Relaxed structures from a DFT study of the etch step (*Si)SiH2Cl + HCl(g) → *SiH + SiH2Cl2(g) (HCl breaking the last Si-Si back bond) on Si(111), with one H on each top Si atom

They can include metastable forms, forms that only their symmetry keeps from distorting, and reference structures, such as a clean host or a free molecule. Many lattices were held, and may come from another functional. Learned potentials proposed many of the starting structures, and made any amorphous part.

A slab (2 Cl, 20 H and 55 Si atoms), relaxed in r2SCAN+rVV10 with the first 27 atoms held:
77
Lattice="11.531 0 0 -5.7655 9.9861 0 0 0 27.5" pbc="T T F"
H 1.922 1.11 6
H 5.765 1.11 6
H 9.609 1.11 6
H 0 4.438 6
H 3.844 4.438 6
H 7.687 4.438 6
H -1.922 7.767 6
H 1.922 7.767 6
H 5.766 7.767 6
Si 1.922 1.11 7.496
Si 5.765 1.11 7.496
Si 9.609 1.11 7.496
Si 0 4.438 7.496
Si 3.844 4.438 7.496
Si 7.687 4.438 7.496
Si -1.922 7.767 7.496
Si 1.922 7.767 7.496
Si 5.766 7.767 7.496
Si 0 0 8.28
Si 3.844 0 8.28
Si 7.687 0 8.28
Si -1.922 3.329 8.28
Si 1.922 3.329 8.28
Si 5.766 3.329 8.28
Si -3.844 6.657 8.28
Si 0 6.657 8.28
Si 3.844 6.657 8.28
Si 0 -0.001 10.623
Si 3.845 0.001 10.629
Si 7.687 0 10.629
Si -1.922 3.328 10.628
Si 1.922 3.329 10.63
Si 5.766 3.326 10.63
Si -3.842 6.657 10.624
Si 0 6.659 10.629
Si 3.842 6.657 10.629
Si 0.001 2.216 11.41
Si 3.843 2.219 11.421
Si 7.688 2.218 11.418
Si -1.922 5.548 11.406
Si 1.921 5.547 11.421
Si 5.767 5.548 11.406
Si -3.843 8.876 11.404
Si 0.001 8.877 11.417
Si 3.846 8.877 11.41
Si -3.839 8.872 13.749
Si 0.001 2.215 13.757
Si 3.842 2.211 13.778
Si 7.689 2.217 13.77
Si 5.772 5.549 13.754
Si -1.923 5.551 13.752
Si 1.91 5.553 13.776
Si 0 8.876 13.768
Si 3.845 8.876 13.757
Si 1.916 1.097 14.525
Si 5.77 1.106 14.535
Si 9.614 1.106 14.524
Si -0.013 4.43 14.521
Si 3.842 4.442 14.517
Si 7.694 4.439 14.522
Si -1.923 7.765 14.526
Si 1.927 7.775 14.532
Si 5.77 7.769 14.515
H 1.905 1.066 16.017
H 5.771 1.102 16.03
H 9.623 1.103 16.018
H -0.053 4.413 16.011
H 7.707 4.451 16.016
H -1.936 7.763 16.02
H 1.941 7.794 16.024
H 5.78 7.771 16.011
Si 3.996 4.566 16.843
H 5.242 3.94 17.345
H 3.923 5.968 17.32
Cl 2.426 3.558 17.769
H 0.987 5.413 18.158
Cl 0.26 6.47 18.283

A slab (2 Cl, 20 H and 55 Si atoms), relaxed in r2SCAN+rVV10 with the first 27 atoms held:
77
Lattice="11.531 0 0 -5.7655 9.9861 0 0 0 27.5" pbc="T T F"
H 1.922 1.11 6
H 5.765 1.11 6
H 9.609 1.11 6
H 0 4.438 6
H 3.844 4.438 6
H 7.687 4.438 6
H -1.922 7.767 6
H 1.922 7.767 6
H 5.766 7.767 6
Si 1.922 1.11 7.496
Si 5.765 1.11 7.496
Si 9.609 1.11 7.496
Si 0 4.438 7.496
Si 3.844 4.438 7.496
Si 7.687 4.438 7.496
Si -1.922 7.767 7.496
Si 1.922 7.767 7.496
Si 5.766 7.767 7.496
Si 0 0 8.28
Si 3.844 0 8.28
Si 7.687 0 8.28
Si -1.922 3.329 8.28
Si 1.922 3.329 8.28
Si 5.766 3.329 8.28
Si -3.844 6.657 8.28
Si 0 6.657 8.28
Si 3.844 6.657 8.28
Si 11.53 -0.001 10.627
Si -1.922 3.329 10.626
Si 1.923 3.325 10.63
Si 5.764 3.325 10.63
Si -3.844 6.658 10.625
Si -0.001 6.655 10.627
Si 3.843 6.657 10.629
Si -1.923 9.984 10.63
Si 1.922 9.985 10.628
Si -0.001 2.218 11.411
Si 3.843 2.215 11.425
Si 7.69 2.218 11.411
Si -1.924 5.547 11.409
Si 1.922 5.545 11.413
Si 5.767 5.546 11.408
Si -3.846 8.875 11.413
Si 0 8.874 11.411
Si 3.844 8.875 11.415
Si -0.003 2.22 13.76
Si 3.844 2.212 13.785
Si 7.693 2.218 13.758
Si -1.926 5.55 13.757
Si 1.915 5.547 13.765
Si 5.77 5.548 13.757
Si -3.846 8.874 13.763
Si -0.001 8.872 13.759
Si 3.843 8.875 13.766
Si 1.911 1.104 14.528
Si 5.779 1.101 14.521
Si 9.612 1.108 14.525
Si -0.009 4.438 14.521
Si 3.846 4.444 14.51
Si 7.688 4.436 14.523
Si -1.924 7.767 14.524
Si 1.92 7.766 14.527
Si 5.764 7.764 14.526
H 1.882 1.086 16.022
H 5.818 1.082 16.015
H 9.614 1.111 16.02
H -0.03 4.444 16.013
H 7.69 4.436 16.02
H 3.864 4.478 16.004
H -1.924 7.765 16.019
H 1.915 7.767 16.021
H 5.765 7.753 16.022
H 3.891 2.047 17.117
Cl 1.843 3.68 18.284
Si 3.685 2.804 18.361
H 4.704 3.847 18.565
Cl 3.758 1.498 19.924

A slab (2 Cl, 20 H and 55 Si atoms), relaxed in r2SCAN+rVV10 with the first 27 atoms held:
77
Lattice="11.531 0 0 -5.7655 9.9861 0 0 0 27.5" pbc="T T F"
H 1.922 1.11 6
H 5.765 1.11 6
H 9.609 1.11 6
H 0 4.438 6
H 3.844 4.438 6
H 7.687 4.438 6
H -1.922 7.767 6
H 1.922 7.767 6
H 5.766 7.767 6
Si 1.922 1.11 7.496
Si 5.765 1.11 7.496
Si 9.609 1.11 7.496
Si 0 4.438 7.496
Si 3.844 4.438 7.496
Si 7.687 4.438 7.496
Si -1.922 7.767 7.496
Si 1.922 7.767 7.496
Si 5.766 7.767 7.496
Si 0 0 8.28
Si 3.844 0 8.28
Si 7.687 0 8.28
Si -1.922 3.329 8.28
Si 1.922 3.329 8.28
Si 5.766 3.329 8.28
Si -3.844 6.657 8.28
Si 0 6.657 8.28
Si 3.844 6.657 8.28
Si 3.843 0.001 10.627
Si 7.688 0 10.626
Si -1.921 3.327 10.627
Si 1.923 3.325 10.629
Si 5.767 3.33 10.629
Si -3.842 6.659 10.628
Si -0.001 6.657 10.623
Si 3.847 6.657 10.628
Si -5.764 9.985 10.627
Si 0.001 2.218 11.413
Si 3.845 2.219 11.419
Si 7.688 2.217 11.413
Si -1.921 5.546 11.409
Si 1.922 5.548 11.404
Si 5.769 5.548 11.419
Si -3.843 8.877 11.417
Si 0.001 8.875 11.403
Si 3.845 8.877 11.41
Si -0.003 8.871 13.748
Si 0.003 2.215 13.765
Si 3.849 2.211 13.776
Si 7.689 2.215 13.761
Si -1.919 5.547 13.756
Si 1.919 5.549 13.751
Si 5.779 5.555 13.773
Si -3.841 8.875 13.769
Si 3.845 8.875 13.76
Si 1.923 1.107 14.535
Si 5.775 1.094 14.525
Si 9.611 1.106 14.524
Si -0.001 4.435 14.519
Si 3.848 4.441 14.51
Si 7.7 4.432 14.525
Si -1.918 7.763 14.527
Si 1.92 7.768 14.516
Si 5.766 7.775 14.534
H 1.922 1.109 16.03
H 5.785 1.059 16.017
H 9.609 1.106 16.02
H -0.005 4.444 16.014
H 7.733 4.423 16.016
H -1.905 7.765 16.021
H 1.911 7.765 16.011
H 5.757 7.788 16.027
Si 3.694 4.572 16.835
H 2.447 3.954 17.34
H 3.776 5.975 17.304
Cl 5.259 3.554 17.759
H 6.698 5.407 18.181
Cl 7.421 6.46 18.357

A slab (2 Cl, 20 H and 55 Si atoms), relaxed in r2SCAN+rVV10 with the first 27 atoms held:
77
Lattice="11.531 0 0 -5.7655 9.9861 0 0 0 27.5" pbc="T T F"
H 1.922 1.11 6
H 5.765 1.11 6
H 9.609 1.11 6
H 0 4.438 6
H 3.844 4.438 6
H 7.687 4.438 6
H -1.922 7.767 6
H 1.922 7.767 6
H 5.766 7.767 6
Si 1.922 1.11 7.496
Si 5.765 1.11 7.496
Si 9.609 1.11 7.496
Si 0 4.438 7.496
Si 3.844 4.438 7.496
Si 7.687 4.438 7.496
Si -1.922 7.767 7.496
Si 1.922 7.767 7.496
Si 5.766 7.767 7.496
Si 0 0 8.28
Si 3.844 0 8.28
Si 7.687 0 8.28
Si -1.922 3.329 8.28
Si 1.922 3.329 8.28
Si 5.766 3.329 8.28
Si -3.844 6.657 8.28
Si 0 6.657 8.28
Si 3.844 6.657 8.28
Si 0.001 0 10.627
Si 3.845 0.001 10.628
Si -1.92 3.326 10.628
Si 1.922 3.328 10.631
Si 5.764 3.327 10.629
Si -3.841 6.658 10.623
Si 0.003 6.657 10.628
Si 3.843 6.657 10.629
Si 1.922 9.984 10.626
Si 0.002 2.218 11.418
Si 3.843 2.218 11.423
Si 7.688 2.216 11.409
Si -1.92 5.547 11.405
Si 1.923 5.545 11.42
Si 5.769 5.548 11.405
Si -3.842 8.875 11.407
Si 0.001 8.877 11.414
Si 3.844 8.876 11.412
Si 0.003 2.216 13.771
Si 3.842 2.214 13.779
Si 7.688 2.206 13.758
Si 1.919 5.547 13.774
Si -1.914 5.55 13.752
Si 5.765 5.554 13.753
Si -3.841 8.873 13.753
Si -0.001 8.874 13.763
Si 3.842 8.875 13.762
Si 1.92 1.096 14.534
Si 5.767 1.104 14.533
Si 9.612 1.106 14.528
Si -0.005 4.434 14.532
Si 3.848 4.44 14.529
Si 7.693 4.432 14.489
Si -1.923 7.765 14.524
Si 1.922 7.768 14.531
Si 5.768 7.773 14.521
H 1.913 1.059 16.025
H 5.779 1.101 16.028
H 9.604 1.108 16.023
H 7.711 4.401 15.991
H -0.037 4.45 16.025
H -1.923 7.762 16.018
H 1.919 7.774 16.025
H 5.769 7.779 16.014
Si 4.017 4.56 16.857
H 5.282 3.936 17.316
H 7.622 5.658 17.314
H 3.98 5.971 17.31
Cl 2.461 3.562 17.772
Cl 7.515 6.513 18.269

A slab (2 Cl, 20 H and 55 Si atoms), relaxed in r2SCAN+rVV10 with the first 27 atoms held:
77
Lattice="11.531 0 0 -5.7655 9.9861 0 0 0 27.5" pbc="T T F"
H 1.922 1.11 6
H 5.765 1.11 6
H 9.609 1.11 6
H 0 4.438 6
H 3.844 4.438 6
H 7.687 4.438 6
H -1.922 7.767 6
H 1.922 7.767 6
H 5.766 7.767 6
Si 1.922 1.11 7.496
Si 5.765 1.11 7.496
Si 9.609 1.11 7.496
Si 0 4.438 7.496
Si 3.844 4.438 7.496
Si 7.687 4.438 7.496
Si -1.922 7.767 7.496
Si 1.922 7.767 7.496
Si 5.766 7.767 7.496
Si 0 0 8.28
Si 3.844 0 8.28
Si 7.687 0 8.28
Si -1.922 3.329 8.28
Si 1.922 3.329 8.28
Si 5.766 3.329 8.28
Si -3.844 6.657 8.28
Si 0 6.657 8.28
Si 3.844 6.657 8.28
Si 7.687 0 10.628
Si -1.923 3.329 10.627
Si 1.923 3.328 10.627
Si 5.767 3.331 10.63
Si 0 6.66 10.627
Si 3.848 6.656 10.63
Si 7.685 6.655 10.63
Si -5.765 9.985 10.624
Si -1.919 9.984 10.626
Si 0 2.218 11.406
Si 3.846 2.217 11.408
Si 7.688 2.218 11.413
Si -1.92 5.548 11.411
Si 1.922 5.549 11.407
Si 5.766 5.547 11.434
Si -3.842 8.877 11.406
Si 0.002 8.878 11.418
Si 3.844 8.876 11.41
Si 0 2.208 13.754
Si 3.847 2.218 13.756
Si 7.689 2.219 13.762
Si -1.925 5.554 13.761
Si 1.932 5.551 13.756
Si 5.773 5.551 13.796
Si -3.842 8.877 13.751
Si 0.002 8.876 13.771
Si 3.847 8.875 13.758
Si 1.925 1.108 14.518
Si 5.769 1.111 14.529
Si 9.609 1.106 14.523
Si 0.004 4.434 14.493
Si 3.843 4.432 14.538
Si 7.7 4.432 14.538
Si -1.925 7.772 14.526
Si 1.928 7.767 14.53
Si 5.77 7.781 14.533
H 1.917 1.107 16.013
H 5.77 1.119 16.024
H 9.615 1.107 16.018
H 0.006 4.403 15.996
H 7.736 4.417 16.031
H -1.943 7.775 16.019
H 1.94 7.76 16.025
H 5.776 7.823 16.024
Si 3.688 4.339 16.884
H 2.436 4.988 17.343
H -0.083 5.743 17.308
H 3.704 2.932 17.352
Cl 5.257 5.317 17.795
Cl -0.168 6.584 18.276

A slab (2 Cl, 20 H and 55 Si atoms), relaxed in r2SCAN+rVV10 with the first 27 atoms held:
77
Lattice="11.531 0 0 -5.7655 9.9861 0 0 0 27.5" pbc="T T F"
H 1.922 1.11 6
H 5.765 1.11 6
H 9.609 1.11 6
H 0 4.438 6
H 3.844 4.438 6
H 7.687 4.438 6
H -1.922 7.767 6
H 1.922 7.767 6
H 5.766 7.767 6
Si 1.922 1.11 7.496
Si 5.765 1.11 7.496
Si 9.609 1.11 7.496
Si 0 4.438 7.496
Si 3.844 4.438 7.496
Si 7.687 4.438 7.496
Si -1.922 7.767 7.496
Si 1.922 7.767 7.496
Si 5.766 7.767 7.496
Si 0 0 8.28
Si 3.844 0 8.28
Si 7.687 0 8.28
Si -1.922 3.329 8.28
Si 1.922 3.329 8.28
Si 5.766 3.329 8.28
Si -3.844 6.657 8.28
Si 0 6.657 8.28
Si 3.844 6.657 8.28
Si 0.001 -0.001 10.624
Si 3.846 0.001 10.628
Si 7.688 0 10.629
Si -1.922 3.328 10.628
Si 1.922 3.329 10.63
Si 5.766 3.327 10.63
Si -3.841 6.657 10.623
Si 0.001 6.659 10.628
Si 3.842 6.657 10.629
Si 0.001 2.217 11.41
Si 3.844 2.219 11.421
Si 7.688 2.219 11.417
Si -1.921 5.547 11.408
Si 1.921 5.547 11.419
Si 5.768 5.549 11.406
Si -3.842 8.875 11.405
Si 0.001 8.878 11.416
Si 3.846 8.877 11.411
Si 0.002 2.215 13.759
Si 3.844 2.209 13.777
Si 7.689 2.218 13.769
Si -1.921 5.549 13.754
Si 1.913 5.552 13.773
Si 5.774 5.551 13.754
Si -3.838 8.872 13.75
Si 0.001 8.875 13.767
Si 3.845 8.876 13.761
Si 1.916 1.097 14.526
Si 5.771 1.105 14.536
Si 9.613 1.108 14.525
Si -0.009 4.431 14.524
Si 3.845 4.44 14.512
Si 7.695 4.44 14.524
Si -1.921 7.764 14.525
Si 1.926 7.772 14.533
Si 5.771 7.771 14.518
H 1.907 1.066 16.018
H 5.773 1.101 16.031
H 9.618 1.11 16.02
H -0.044 4.421 16.014
H 7.708 4.45 16.018
H -1.927 7.762 16.018
H 1.932 7.782 16.026
H 5.781 7.773 16.013
Si 4.013 4.569 16.836
H 5.253 3.931 17.337
H 3.962 5.976 17.301
Cl 2.436 3.59 17.781
H 0.97 5.432 18.173
Cl 0.2 6.46 18.285
